Relaxed structures from a DFT study of N on As's site next to a vacancy of Ga in GaAs (F-43m)

They can include metastable forms, forms that only their symmetry keeps from distorting, and reference structures, such as a clean host or a free molecule. Many lattices were held, and may come from another functional. Learned potentials proposed many of the starting structures, and made any amorphous part.

A supercell with the defect (107 As, 107 Ga and 1 N atoms, charge -3), relaxed in r2SCAN:
215
Lattice="0 0 -17.0037 17.0042 0 0 0 -17.0043 0" pbc="T T T"
Ga -0.001 -11.367 -17.001
Ga 5.653 -11.35 -17
Ga 11.35 -5.653 -16.999
Ga 11.367 0.001 -17.001
Ga 2.747 -14.253 -16.908
Ga 14.253 -2.746 -16.908
As 1.234 -15.74 -15.754
As 15.74 -1.234 -15.755
As 1.397 -4.128 -15.68
As 4.127 -1.397 -15.68
As 7.072 -15.59 -15.591
As 12.776 -15.587 -15.585
As 4.238 -12.765 -15.596
As 9.917 -12.755 -15.588
As 15.587 -12.776 -15.585
As 1.413 -9.921 -15.59
As 7.078 -9.917 -15.591
As 12.755 -9.917 -15.588
As 4.239 -7.068 -15.596
As 9.917 -7.078 -15.591
As 15.59 -7.072 -15.591
As 7.068 -4.239 -15.596
As 12.765 -4.238 -15.596
As 9.921 -1.414 -15.59
Ga 2.739 -16.905 -14.262
Ga 2.802 -5.581 -14.253
Ga 5.58 -2.802 -14.253
Ga 16.905 -2.739 -14.262
Ga 0.073 -14.244 -14.245
Ga 5.651 -14.17 -14.17
Ga 11.352 -14.187 -14.186
Ga 14.187 -11.351 -14.186
Ga 2.83 -11.35 -14.173
Ga 8.498 -11.336 -14.174
Ga 0.001 -8.493 -14.177
Ga 5.654 -8.492 -14.18
Ga 11.336 -8.498 -14.174
Ga 8.492 -5.653 -14.18
Ga 14.17 -5.651 -14.17
Ga 11.35 -2.83 -14.173
Ga 14.245 -0.073 -14.245
Ga 8.493 -0.001 -14.177
As 4.233 -15.597 -12.771
As 9.916 -15.588 -12.755
As 15.586 -15.586 -12.78
As 1.405 -12.763 -12.764
As 7.081 -12.753 -12.753
As 12.755 -12.755 -12.755
As 4.246 -9.916 -12.758
As 9.918 -9.918 -12.754
As 15.588 -9.916 -12.755
As 7.08 -7.08 -12.76
As 12.753 -7.081 -12.753
As 1.42 -7.042 -12.791
As 4.23 -4.23 -12.776
As 9.916 -4.245 -12.758
As 15.597 -4.232 -12.771
As 1.401 -1.401 -12.801
As 7.042 -1.42 -12.791
As 12.763 -1.405 -12.764
Ga 5.65 -16.997 -11.353
Ga 17.001 -17.001 -11.368
Ga 2.83 -14.173 -11.351
Ga 14.187 -14.187 -11.352
Ga 2.824 -8.484 -11.359
Ga 5.652 -5.652 -11.359
Ga 16.997 -5.65 -11.353
Ga 2.801 -2.801 -11.369
Ga 8.484 -2.824 -11.359
Ga 14.173 -2.829 -11.351
Ga 8.498 -14.173 -11.336
Ga 0.005 -11.343 -11.343
Ga 5.66 -11.336 -11.337
Ga 11.34 -11.34 -11.34
Ga 8.498 -8.498 -11.34
Ga 14.173 -8.498 -11.336
Ga 11.336 -5.66 -11.337
Ga 11.343 -0.005 -11.343
As 1.413 -15.589 -9.923
As 7.078 -15.591 -9.918
As 12.755 -15.588 -9.917
As 4.246 -12.757 -9.918
As 9.918 -12.754 -9.918
As 15.588 -12.755 -9.917
As 1.418 -9.917 -9.919
As 7.083 -9.919 -9.92
As 12.754 -9.918 -9.918
As 4.248 -7.081 -9.928
As 9.919 -7.083 -9.92
As 15.591 -7.078 -9.918
As 1.415 -4.242 -9.926
As 7.081 -4.248 -9.928
As 12.757 -4.246 -9.918
As 4.242 -1.415 -9.926
As 9.918 -1.418 -9.919
As 15.589 -1.413 -9.923
Ga 0.001 -14.178 -8.493
Ga 5.655 -14.178 -8.494
Ga 11.337 -14.174 -8.497
Ga 2.825 -11.358 -8.485
Ga 8.499 -11.34 -8.499
Ga 14.174 -11.337 -8.497
Ga 0.001 -8.498 -8.498
Ga 5.662 -8.503 -8.505
Ga 11.34 -8.499 -8.499
Ga 2.83 -5.663 -8.509
Ga 8.503 -5.662 -8.505
Ga 14.178 -5.655 -8.494
Ga 0.004 -2.823 -8.498
Ga 5.663 -2.83 -8.509
Ga 11.358 -2.825 -8.485
Ga 2.823 -0.004 -8.498
Ga 8.499 -0.001 -8.498
Ga 14.178 -0.001 -8.493
As 4.241 -15.595 -7.071
As 9.919 -15.593 -7.076
As 15.591 -15.591 -7.072
As 7.082 -12.759 -7.081
As 12.755 -12.755 -7.08
As 4.248 -9.926 -7.082
As 9.92 -9.92 -7.083
As 15.592 -9.919 -7.077
As 1.418 -7.079 -7.08
As 7.087 -7.087 -7.088
As 12.759 -7.082 -7.081
As 4.254 -4.254 -7.093
As 9.926 -4.249 -7.082
As 15.595 -4.241 -7.071
As 1.417 -1.417 -7.07
As 7.079 -1.418 -7.08
As 1.421 -12.79 -7.045
As 12.79 -1.421 -7.045
Ga 8.495 -14.178 -5.654
Ga 5.655 -11.356 -5.655
Ga 11.338 -11.338 -5.659
Ga 2.83 -8.507 -5.663
Ga 8.504 -8.504 -5.663
Ga 14.178 -8.495 -5.654
Ga 5.669 -5.669 -5.671
Ga 11.356 -5.655 -5.655
Ga 2.848 -2.848 -5.654
Ga 8.507 -2.83 -5.663
Ga 11.354 -16.999 -5.649
Ga 2.806 -14.25 -5.584
Ga 14.173 -14.172 -5.648
Ga 16.999 -11.354 -5.649
Ga 0.017 -5.645 -5.645
Ga 14.25 -2.806 -5.583
Ga 0 0 -5.623
Ga 5.645 -0.018 -5.645
As 4.255 -7.092 -4.255
As 7.092 -4.255 -4.255
As 7.07 -15.595 -4.241
As 12.774 -15.601 -4.23
As 4.233 -12.772 -4.233
As 9.919 -12.759 -4.244
As 15.601 -12.774 -4.23
As 1.416 -9.924 -4.244
As 7.083 -9.928 -4.249
As 12.759 -9.919 -4.244
As 9.927 -7.083 -4.249
As 15.595 -7.07 -4.241
As 1.418 -4.225 -4.226
As 12.772 -4.233 -4.233
As 4.225 -1.417 -4.226
As 9.924 -1.416 -4.244
As 1.404 -15.676 -4.131
As 15.676 -1.404 -4.131
Ga 5.583 -14.25 -2.806
Ga 11.354 -14.176 -2.828
Ga 2.805 -11.364 -2.805
Ga 8.487 -11.359 -2.824
Ga 14.176 -11.354 -2.828
Ga 0.004 -8.498 -2.824
Ga 5.664 -8.508 -2.831
Ga 11.359 -8.487 -2.824
Ga 2.847 -5.654 -2.848
Ga 8.508 -5.664 -2.831
Ga 14.25 -5.583 -2.806
Ga 5.653 -2.847 -2.848
Ga 11.364 -2.805 -2.805
Ga 8.498 -0.004 -2.824
Ga 14.262 -16.913 -2.737
Ga 16.913 -14.263 -2.737
Ga 0.307 -2.634 -2.635
Ga 2.633 -0.308 -2.634
N 1.685 -1.686 -1.689
As 4.129 -15.675 -1.403
As 9.922 -15.59 -1.413
As 1.406 -12.793 -1.405
As 7.045 -12.79 -1.422
As 12.767 -12.767 -1.402
As 4.244 -9.923 -1.417
As 9.919 -9.919 -1.418
As 15.59 -9.922 -1.413
As 1.417 -7.07 -1.418
As 7.079 -7.079 -1.419
As 12.79 -7.045 -1.422
As 4.223 -4.224 -1.42
As 9.923 -4.244 -1.417
As 15.675 -4.129 -1.403
As 7.069 -1.417 -1.418
As 12.793 -1.406 -1.405
As 15.754 -15.754 -1.226
Ga 2.632 -2.632 -0.308
Ga 14.249 -14.248 -0.067
Ga 5.624 -17.002 -0.002
Ga 8.494 -14.178 -0.001
Ga 11.345 -11.345 -0.005
Ga 2.823 -8.497 -0.005
Ga 8.498 -8.498 -0.003
Ga 14.178 -8.494 -0.001
Ga 5.643 -5.643 -0.021
Ga 17.002 -5.624 -0.001
Ga 8.497 -2.824 -0.005
